Relaxed structures from a DFT study of these cases:
- solid Sn(tBu)2(OAc)2; molecular crystal, 4 formula units per primitive cell
- gaseous Sn(tBu)2(OAc)2; 4 formula units per primitive cell

They can include metastable forms, forms that only their symmetry keeps from distorting, and reference structures, such as a clean host or a free molecule. Many lattices were held, and may come from another functional.

The crystal (SnC12H24O4), relaxed in rev-vdW-DF2 with the lattice free:
{"group": "P2_1/c", "cell": {"a": 6.012, "b": 15.342, "c": 16.524, "beta": 105.18}, "sites": [["C", "4e", 0.0023, 0.6499, 0.9336], ["C", "4e", 0.1152, 0.5473, 0.6118], ["C", "4e", 0.1496, 0.0303, 0.6687], ["C", "4e", 0.1828, 0.2398, 0.3559], ["C", "4e", 0.2148, 0.108, 0.6219], ["C", "4e", 0.2611, 0.1166, 0.2675], ["C", "4e", 0.3194, 0.5915, 0.6696], ["C", "4e", 0.3529, 0.2021, 0.311], ["C", "4e", 0.3808, 0.6112, 0.4395], ["C", "4e", 0.3822, 0.0817, 0.5707], ["C", "4e", 0.4102, 0.6884, 0.1284], ["C", "4e", 0.4936, 0.6748, 0.3937], ["H", "4e", 0.0136, 0.2469, 0.8124], ["H", "4e", 0.0207, 0.035, 0.8563], ["H", "4e", 0.0304, 0.0496, 0.7061], ["H", "4e", 0.037, 0.2058, 0.5308], ["H", "4e", 0.0434, 0.5917, 0.5587], ["H", "4e", 0.0606, 0.5185, 0.1219], ["H", "4e", 0.0897, 0.1245, 0.2235], ["H", "4e", 0.0936, 0.6003, 0.979], ["H", "4e", 0.121, 0.6721, 0.8971], ["H", "4e", 0.1574, 0.1916, 0.4026], ["H", "4e", 0.1673, 0.0135, 0.0868], ["H", "4e", 0.1999, 0.6288, 0.4332], ["H", "4e", 0.2451, 0.0692, 0.3162], ["H", "4e", 0.2469, 0.1996, 0.8895], ["H", "4e", 0.2823, 0.6641, 0.1599], ["H", "4e", 0.2972, 0.0334, 0.5226], ["H", "4e", 0.2998, 0.5017, 0.2106], ["H", "4e", 0.3424, 0.7482, 0.0937], ["H", "4e", 0.3778, 0.0881, 0.2333], ["H", "4e", 0.3872, 0.546, 0.4116], ["H", "4e", 0.4266, 0.6388, 0.0816], ["H", "4e", 0.4322, 0.1377, 0.5376], ["H", "4e", 0.4596, 0.5514, 0.8902], ["H", "4e", 0.4764, 0.6072, 0.506], ["O", "4e", 0.2806, 0.6358, 0.7321], ["O", "4e", 0.291, 0.1806, 0.0929], ["O", "4e", 0.3586, 0.7236, 0.3366], ["O", "4e", 0.4823, 0.0893, 0.8421], ["Sn", "4e", 0.4006, 0.2045, 0.7148]]}

A free molecule (12 C, 24 H, 4 O and 1 Sn atoms), relaxed in rev-vdW-DF2:
41
pbc="F F F"
H 2.511 3.93 -1.301
H 1.203 3.755 -2.525
H 2.66 2.763 -2.662
H -2.028 -3.347 -2.568
H -3.404 -2.289 -2.229
H -3.009 -3.631 -1.091
H 1.771 -1.955 -1.856
H 0.838 -3.02 -0.763
H 2.616 -3.023 -0.708
H 2.435 -2.603 1.815
H 0.659 -2.469 1.735
H 1.635 -1.136 2.424
H 3.083 0.325 0.888
H 3.891 -1.155 0.302
H 3.159 -0.022 -0.857
H -2.606 3.018 0.791
H -2.224 2.219 -0.754
H -0.948 3.087 0.152
H -1.619 2.125 2.983
H 0.026 2.075 2.298
H -0.706 0.6 2.998
H -2.628 -0.587 1.777
H -3.537 0.95 1.784
H -3.263 0.085 0.254
O 1.413 2.117 0.14
O -1.353 -2.149 0.194
O 0.631 1.245 -1.753
O -1.223 -0.903 -1.645
C 1.316 2.152 -1.114
C -1.682 -1.941 -1.001
C 1.97 3.226 -1.941
C -2.596 -2.866 -1.757
C 1.726 -2.377 -0.84
C 1.596 -1.903 1.633
C 3.032 -0.476 0.139
C -1.831 2.44 0.251
C -0.908 1.505 2.403
C -2.802 0.344 1.22
C 1.745 -1.292 0.238
C -1.529 1.169 1.045
Sn -0.019 0.013 -0.1

A free molecule (12 C, 24 H, 4 O and 1 Sn atoms), relaxed in rev-vdW-DF2:
41
pbc="F F F"
H 3.279 -1.345 3.045
H 3.439 -2.784 1.973
H 2.131 -2.681 3.2
H -3.714 2.085 1.922
H -3.653 3.148 0.469
H -2.575 3.437 1.877
H 1.385 2.726 1.053
H 0.182 3.221 -0.175
H 1.909 3.561 -0.43
H 1.694 2.4 -2.707
H -0.002 1.948 -2.391
H 1.207 0.692 -2.799
H 3.028 0.059 -1.104
H 3.513 1.776 -1.031
H 3.114 0.9 0.464
H -3.331 -2.087 -1.054
H -2.797 -0.453 -1.537
H -3.169 -0.805 0.169
H -1.612 -2.338 1.545
H -0.231 -3.138 0.737
H -1.898 -3.58 0.301
H -0.731 -1.503 -2.642
H 0.359 -2.556 -1.688
H -1.27 -3.123 -2.143
O 1.838 -1.749 0.256
O -1.81 1.701 -0.577
O 0.991 -0.561 1.936
O -1.291 1.072 1.494
C 1.822 -1.456 1.479
C -2.009 1.775 0.662
C 2.736 -2.113 2.477
C -3.062 2.669 1.257
C 1.193 2.818 -0.028
C 1.042 1.632 -2.247
C 2.838 1.015 -0.596
C -2.72 -1.215 -0.75
C -1.242 -2.735 0.586
C -0.686 -2.239 -1.822
C 1.398 1.494 -0.765
C -1.285 -1.686 -0.526
Sn -0.01 0.016 0.11
